Relaxed structures: C2/m TaAs2(100) on Cmcm Y3Ge4(001)

3 cells of TaAs2(100) on 4 of Y3Ge4(001), with [001] along [100]; the film is strained by +4.5% and +4.1% in the plane and −2.2% along its normal. The learned potential PET-MAD placed the film on the substrate, for up to three pairs of terminations. DFT then relaxed up to 6 Å on each side of the interface, with the rest of the substrate held and the rest of the film rigid, and the same atoms of each slab alone.

The interface (36 As, 32 Ge, 18 Ta and 24 Y atoms), relaxed in r2SCAN+rVV10:
110
Lattice="-8.1328 0 0 0 -10.6334 0 0 0 38.4" pbc="T T F"
Ge -6.098 -5.897 6.734
Ge -2.032 -5.897 6.734
Ge -8.132 -0.581 6.734
Ge -4.065 -0.581 6.734
Y -6.099 -8.88 7.835
Y -2.033 -8.88 7.835
Y -4.066 -3.563 7.835
Y 0 -3.563 7.835
Ge -4.071 -6.581 8.073
Ge -0.005 -6.581 8.073
Ge -6.104 -1.264 8.073
Ge -2.038 -1.264 8.073
Ge -8.13 -8.267 9.995
Ge -4.063 -8.267 9.995
Ge -6.097 -2.95 9.995
Ge -2.03 -2.95 9.995
Y -6.101 -5.816 10.094
Y -2.034 -5.816 10.094
Y -4.068 -0.5 10.094
Y -0.001 -0.5 10.094
Ge -4.066 -6.592 12.047
Ge 0 -6.592 12.047
Ge -6.1 -1.276 12.047
Ge -2.033 -1.276 12.047
Y -6.1 -8.832 12.221
Y -2.033 -8.832 12.221
Y -4.066 -3.515 12.221
Y 0 -3.515 12.221
Ge -6.1 -5.317 13.595
Ge -2.033 -5.317 13.595
Ge -4.066 0 13.595
Ge 0 0 13.595
Y -4.048 -7.156 14.956
Y -8.112 -7.144 14.986
Y -6.039 -1.844 14.971
Y -2.001 -1.84 14.953
Ge -6.091 -9.392 15.121
Ge -2.01 -9.363 15.123
Ge -4.018 -4.069 15.127
Ge -0.005 -4.071 15.189
Y -4.009 -10.215 17.019
Y -8.114 -10.197 17.067
Ge -6.005 -7.821 17.146
Y -6.01 -4.873 17.071
Y -2.081 -4.838 17.147
Ge -8.014 -2.453 17.211
Ge -3.869 -2.451 17.176
Ge -2.058 -7.762 17.265
Ge -0.03 -4.267 19.044
Ge -6.11 -9.667 19.085
Ge -1.858 -9.458 19.151
Y -7.965 -7.155 19.201
Y -5.843 -1.905 19.169
Y -1.797 -1.736 19.445
Y -4.158 -7.546 19.527
Ge -5.56 -4.846 19.946
As -7.804 -1.115 21.289
As -3.17 -9.8 21.491
As -0.009 -4.721 21.526
As -3.313 -2.815 21.562
As -8.108 -8.261 21.666
As -3.077 -6.275 21.66
Ta -6.039 -9.767 21.775
Ta -6.111 -6.37 22.033
Ta -6.07 -3.017 22.035
Ta -2.041 -1.058 23.235
Ta -2.032 -8.159 23.347
Ta -2.096 -4.563 23.326
As -4.786 -1.073 23.331
As -4.751 -8.132 23.409
As -4.811 -4.706 23.543
As -8.069 -9.954 23.789
As -8.129 -6.373 23.846
As -8.126 -2.818 23.813
As -2.514 -9.947 25.318
As -2.557 -2.8 25.32
As -2.534 -6.378 25.356
As -5.769 -8.166 25.674
As -5.82 -4.614 25.748
As -5.768 -1.051 25.655
Ta -0.432 -8.172 25.844
Ta -0.438 -1.075 25.83
Ta -0.47 -4.592 25.851
Ta -4.523 -9.927 27.285
Ta -4.523 -6.382 27.285
Ta -4.523 -2.838 27.285
As -7.288 -9.925 27.384
As -7.288 -6.381 27.384
As -7.288 -2.836 27.384
As -2.413 -8.152 27.815
As -2.413 -4.608 27.815
As -2.413 -1.063 27.815
As -4.998 -8.152 29.281
As -4.998 -4.608 29.281
As -4.998 -1.063 29.281
As -0.135 -9.927 29.679
As -0.135 -6.382 29.679
As -0.135 -2.838 29.679
Ta -2.886 -9.924 29.853
Ta -2.886 -6.379 29.853
Ta -2.886 -2.835 29.853
Ta -6.924 -8.153 31.136
Ta -6.924 -4.608 31.136
Ta -6.924 -1.064 31.136
As -1.535 -8.15 31.388
As -1.535 -4.606 31.388
As -1.535 -1.062 31.388
As -5.114 -9.925 31.676
As -5.114 -6.381 31.676
As -5.114 -2.836 31.676

The strained slab of C2/m TaAs2(100) alone (36 As and 18 Ta atoms), relaxed in r2SCAN+rVV10:
54
Lattice="-8.1328 0 0 0 -10.6334 0 0 0 24" pbc="T T F"
As -7.599 -8.194 6.807
As -7.599 -4.65 6.807
As -7.599 -1.105 6.807
As -3.103 -9.965 7.125
As -3.103 -6.421 7.125
As -3.103 -2.876 7.125
Ta -5.864 -9.966 7.444
Ta -5.864 -6.421 7.444
Ta -5.864 -2.877 7.444
Ta -1.763 -8.193 8.71
Ta -1.763 -4.648 8.71
Ta -1.763 -1.104 8.71
As -4.47 -8.194 8.862
As -4.47 -4.649 8.862
As -4.47 -1.105 8.862
As -7.829 -9.965 9.244
As -7.829 -6.42 9.244
As -7.829 -2.876 9.244
As -2.243 -9.965 10.743
As -2.243 -6.42 10.743
As -2.243 -2.876 10.743
As -5.512 -8.193 11.153
As -5.512 -4.649 11.153
As -5.512 -1.104 11.153
Ta -0.162 -8.193 11.263
Ta -0.162 -4.648 11.263
Ta -0.162 -1.104 11.263
Ta -4.231 -9.966 12.714
Ta -4.231 -6.421 12.714
Ta -4.231 -2.877 12.714
As -6.996 -9.964 12.813
As -6.996 -6.42 12.813
As -6.996 -2.876 12.813
As -2.12 -8.191 13.244
As -2.12 -4.647 13.244
As -2.12 -1.103 13.244
As -4.705 -8.191 14.71
As -4.705 -4.647 14.71
As -4.705 -1.102 14.71
As -7.975 -9.966 15.108
As -7.975 -6.421 15.108
As -7.975 -2.877 15.108
Ta -2.594 -9.963 15.282
Ta -2.594 -6.419 15.282
Ta -2.594 -2.874 15.282
Ta -6.631 -8.192 16.566
Ta -6.631 -4.647 16.566
Ta -6.631 -1.103 16.566
As -1.243 -8.19 16.817
As -1.243 -4.645 16.817
As -1.243 -1.101 16.817
As -4.821 -9.964 17.105
As -4.821 -6.42 17.105
As -4.821 -2.876 17.105

The interface (36 As, 32 Ge, 18 Ta and 24 Y atoms), relaxed in r2SCAN+rVV10:
110
Lattice="-8.1328 0 0 0 -10.6334 0 0 0 38.4" pbc="T T F"
Ge -8.132 -8.149 6.984
Ge -4.065 -8.149 6.984
Ge -6.098 -2.832 6.984
Ge -2.032 -2.832 6.984
Y -6.099 -5.92 7.051
Y -2.033 -5.92 7.051
Y -4.066 -0.603 7.051
Y 0 -0.603 7.051
Ge -4.068 -6.647 9.038
Ge -0.002 -6.647 9.038
Ge -6.101 -1.331 9.038
Ge -2.035 -1.331 9.038
Y -6.099 -8.891 9.206
Y -2.033 -8.891 9.206
Y -4.066 -3.574 9.206
Y 0 -3.574 9.206
Ge -6.1 -5.36 10.558
Ge -2.033 -5.36 10.558
Ge -4.066 -0.043 10.558
Ge 0 -0.043 10.558
Y -4.066 -7.119 11.97
Y 0 -7.119 11.97
Y -6.1 -1.802 11.97
Y -2.033 -1.802 11.97
Ge -6.1 -9.358 12.144
Ge -2.033 -9.358 12.144
Ge -4.066 -4.041 12.144
Ge 0 -4.041 12.144
Y -4.066 -10.149 14.148
Y 0 -10.149 14.148
Ge -6.1 -7.732 14.148
Ge -2.033 -7.732 14.148
Y -6.1 -4.832 14.148
Y -2.033 -4.832 14.148
Ge -4.066 -2.416 14.148
Ge 0 -2.416 14.148
Ge -6.098 -9.322 16.137
Ge -2.06 -9.324 16.09
Ge -4.071 -3.999 16.083
Ge -8.126 -3.989 16.182
Y -8.13 -7.104 16.303
Y -4.061 -7.043 16.436
Y -6.095 -1.76 16.383
Y -2.029 -1.743 16.392
Ge -0.016 -10.4 17.43
Ge -4.159 -10.461 17.504
Ge -6.17 -5.18 17.545
Ge -1.924 -5.269 17.558
Y -2.094 -9.021 18.997
Y -4 -3.774 18.966
Y -6.258 -8.784 19.082
Ge -0.138 -6.483 19.227
Y -8.069 -3.437 19.251
Ge -5.704 -1.406 19.397
Ge -2.333 -1.415 19.416
Ge -3.758 -6.741 19.594
As -5.804 -3.483 21.22
As -5.725 -10.424 21.304
As -5.835 -6.91 21.262
As -0.874 -8.669 21.437
As -1.033 -5.224 21.357
As -0.775 -1.565 21.356
Ta -3.755 -1.571 21.613
Ta -3.805 -8.589 21.747
Ta -3.832 -5.226 21.782
Ta -7.904 -3.413 23.033
Ta -7.884 -10.465 23.077
Ta -7.934 -6.915 23.113
As -2.521 -3.364 23.143
As -2.51 -10.417 23.16
As -2.539 -6.931 23.278
As -5.835 -8.676 23.603
As -5.846 -5.15 23.621
As -5.824 -1.647 23.56
As -0.259 -8.71 25.12
As -0.269 -5.144 25.114
As -0.259 -1.627 25.077
As -3.513 -10.486 25.444
As -3.506 -3.385 25.444
As -3.539 -6.932 25.502
Ta -6.297 -10.489 25.6
Ta -6.32 -6.931 25.622
Ta -6.299 -3.383 25.592
Ta -2.254 -8.704 27.051
Ta -2.254 -5.16 27.051
Ta -2.254 -1.616 27.051
As -5.019 -8.706 27.151
As -5.019 -5.161 27.151
As -5.019 -1.617 27.151
As -0.143 -10.479 27.582
As -0.143 -6.934 27.582
As -0.143 -3.39 27.582
As -2.728 -10.479 29.048
As -2.728 -6.934 29.048
As -2.728 -3.39 29.048
As -5.998 -8.704 29.446
As -5.998 -5.16 29.446
As -5.998 -1.615 29.446
Ta -0.617 -8.707 29.619
Ta -0.617 -5.163 29.619
Ta -0.617 -1.618 29.619
Ta -4.654 -10.478 30.903
Ta -4.654 -6.934 30.903
Ta -4.654 -3.389 30.903
As -7.398 -10.481 31.154
As -7.398 -6.936 31.154
As -7.398 -3.392 31.154
As -2.844 -8.706 31.443
As -2.844 -5.161 31.443
As -2.844 -1.617 31.443

The interface (36 As, 32 Ge, 18 Ta and 24 Y atoms), relaxed in r2SCAN+rVV10:
110
Lattice="-8.1328 0 0 0 -10.6334 0 0 0 38.4" pbc="T T F"
Y -6.098 -8.821 7.075
Y -2.031 -8.821 7.075
Ge -4.069 -6.681 7.081
Ge -0.003 -6.681 7.081
Y -8.131 -3.504 7.075
Y -4.065 -3.504 7.075
Ge -6.103 -1.364 7.081
Ge -2.036 -1.364 7.081
Ge -8.131 -8.277 9.106
Ge -4.064 -8.277 9.106
Y -6.099 -5.885 9.135
Y -2.033 -5.885 9.135
Ge -6.098 -2.96 9.106
Ge -2.031 -2.96 9.106
Y -4.066 -0.568 9.135
Y 0 -0.568 9.135
Ge -4.067 -6.612 11.164
Ge -0.001 -6.612 11.164
Ge -6.1 -1.295 11.164
Ge -2.034 -1.295 11.164
Y -6.099 -8.857 11.312
Y -2.033 -8.857 11.312
Y -4.066 -3.54 11.312
Y 0 -3.54 11.312
Ge -6.1 -5.317 12.695
Ge -2.033 -5.317 12.695
Ge -4.066 0 12.695
Ge 0 0 12.695
Y -4.066 -7.119 14.068
Y 0 -7.119 14.068
Y -6.1 -1.802 14.068
Y -2.033 -1.802 14.068
Ge -6.1 -9.358 14.242
Ge -2.033 -9.358 14.242
Ge -4.066 -4.041 14.242
Ge 0 -4.041 14.242
Y -8.118 -10.149 16.156
Y -4.08 -10.143 16.239
Ge -2.053 -7.731 16.229
Ge -4.078 -2.37 16.237
Ge -6.151 -7.712 16.268
Y -6.09 -4.81 16.3
Y -2.003 -4.829 16.337
Ge -8.096 -2.393 16.258
Ge -1.943 -9.342 18.085
Ge -6.147 -9.346 18.151
Ge -0.013 -3.904 18.282
Ge -3.996 -3.841 18.271
Y -1.948 -1.738 18.517
Y -4.16 -7.292 18.639
Y -6.062 -1.766 18.675
Y -8.083 -7.18 19.046
Ge -5.981 -5.023 19.387
Ge -8.105 -10.289 19.547
Ge -3.836 -10.275 19.527
Ge -2.318 -5.369 19.499
As -5.823 -7.254 21.163
As -5.871 -3.455 21.257
As -5.95 -0.022 21.298
As -1.073 -8.895 21.405
As -0.751 -5.315 21.354
As -1.11 -1.799 21.366
Ta -3.864 -5.377 21.635
Ta -3.892 -1.683 21.577
Ta -3.913 -8.931 21.739
Ta -7.969 -7.151 23.024
Ta -7.983 -3.533 23.034
As -2.593 -7.09 23.135
As -2.628 -3.534 23.071
Ta -8.042 -0.037 23.085
As -2.654 -0.047 23.214
As -5.916 -5.362 23.517
As -5.929 -8.906 23.584
As -5.909 -1.77 23.551
As -0.346 -5.344 25.044
As -0.359 -8.888 25.081
As -0.359 -1.81 25.074
As -3.608 -7.124 25.417
As -3.604 -3.568 25.398
As -3.634 -0.038 25.452
Ta -6.398 -7.116 25.559
Ta -6.385 -3.588 25.552
Ta -6.411 -0.035 25.584
Ta -2.35 -8.892 27.011
Ta -2.35 -5.347 27.011
Ta -2.35 -1.803 27.011
As -5.115 -8.893 27.11
As -5.115 -5.349 27.11
As -5.115 -1.804 27.11
As -0.239 -7.122 27.542
As -0.239 -3.577 27.542
As -0.239 -0.033 27.542
As -2.825 -7.122 29.007
As -2.825 -3.577 29.007
As -2.825 -0.033 29.007
As -6.094 -8.892 29.406
As -6.094 -5.347 29.406
As -6.094 -1.803 29.406
Ta -0.713 -8.895 29.579
Ta -0.713 -5.35 29.579
Ta -0.713 -1.806 29.579
Ta -4.75 -7.121 30.863
Ta -4.75 -3.577 30.863
Ta -4.75 -0.032 30.863
As -7.495 -7.123 31.114
As -7.495 -3.579 31.114
As -7.495 -0.035 31.114
As -2.941 -8.893 31.402
As -2.941 -5.349 31.402
As -2.941 -1.804 31.402
